Relaxed structures: Pnma GeSe(100) on P-3m1 HfS2(0001)

4 cells of GeSe(100) on 6 of HfS2(0001), with [010] along [11-20]; the film is strained by +3.1% and −4.1% in the plane and +0.4% along its normal. The learned potential PET-MAD placed the film on the substrate, for up to three pairs of terminations. DFT then relaxed up to 6 Å on each side of the interface, with the rest of the substrate held and the rest of the film rigid, and the same atoms of each slab alone.

The strained slab of Pnma GeSe(100) alone (40 Ge and 40 Se atoms), relaxed in r2SCAN+rVV10:
80
Lattice="3.6298 0 0 0 18.8611 0 0 0 38.4" pbc="T T F"
Ge 3.62 0.823 6.838
Ge 3.62 5.539 6.839
Ge 3.62 10.256 6.838
Ge 3.619 14.97 6.839
Se 1.805 2.559 7.057
Se 1.805 7.274 7.057
Se 1.805 11.991 7.057
Se 1.804 16.705 7.056
Se 3.619 0.214 9.31
Se 3.62 4.928 9.31
Se 3.621 9.645 9.309
Se 3.621 14.36 9.31
Ge 1.805 3.188 9.544
Ge 1.806 7.904 9.543
Ge 1.806 12.619 9.544
Ge 1.804 17.335 9.543
Ge 3.622 2.035 12.335
Ge 3.622 6.751 12.335
Ge 3.622 11.466 12.335
Ge 3.622 16.181 12.335
Se 1.805 0.314 12.623
Se 1.805 5.029 12.623
Se 1.805 9.744 12.623
Se 1.805 14.46 12.623
Se 3.616 2.667 14.843
Se 3.616 7.383 14.843
Se 3.616 12.098 14.843
Se 3.616 16.813 14.843
Ge 1.8 4.392 15.126
Ge 1.8 9.107 15.126
Ge 1.8 13.823 15.126
Ge 1.8 18.538 15.126
Ge 3.613 0.837 17.806
Ge 3.613 5.552 17.806
Ge 3.613 10.267 17.806
Ge 3.613 14.982 17.806
Se 1.8 2.557 18.095
Se 1.8 7.273 18.095
Se 1.8 11.988 18.095
Se 1.8 16.703 18.095
Se 3.617 0.2 20.308
Se 3.617 4.915 20.308
Se 3.617 9.63 20.308
Se 3.617 14.345 20.308
Ge 1.803 3.191 20.595
Ge 1.803 7.907 20.595
Ge 1.803 12.622 20.595
Ge 1.803 17.337 20.595
Ge 3.622 2.035 23.277
Ge 3.622 6.751 23.277
Ge 3.622 11.466 23.277
Ge 3.622 16.181 23.277
Se 1.805 0.314 23.565
Se 1.805 5.029 23.565
Se 1.805 9.744 23.565
Se 1.805 14.46 23.565
Se 3.616 2.667 25.785
Se 3.616 7.383 25.785
Se 3.616 12.098 25.785
Se 3.616 16.813 25.785
Ge 1.8 4.392 26.068
Ge 1.8 9.107 26.068
Ge 1.8 13.823 26.068
Ge 1.8 18.538 26.068
Ge 3.61 0.818 28.883
Ge 3.61 5.533 28.883
Ge 3.61 10.248 28.883
Ge 3.61 14.963 28.883
Se 1.794 2.556 29.114
Se 1.794 7.271 29.114
Se 1.794 11.986 29.114
Se 1.794 16.702 29.114
Se 3.609 0.183 31.359
Se 3.609 4.898 31.359
Se 3.609 9.613 31.359
Se 3.609 14.328 31.359
Ge 1.794 3.16 31.593
Ge 1.794 7.876 31.593
Ge 1.794 12.591 31.593
Ge 1.794 17.306 31.593
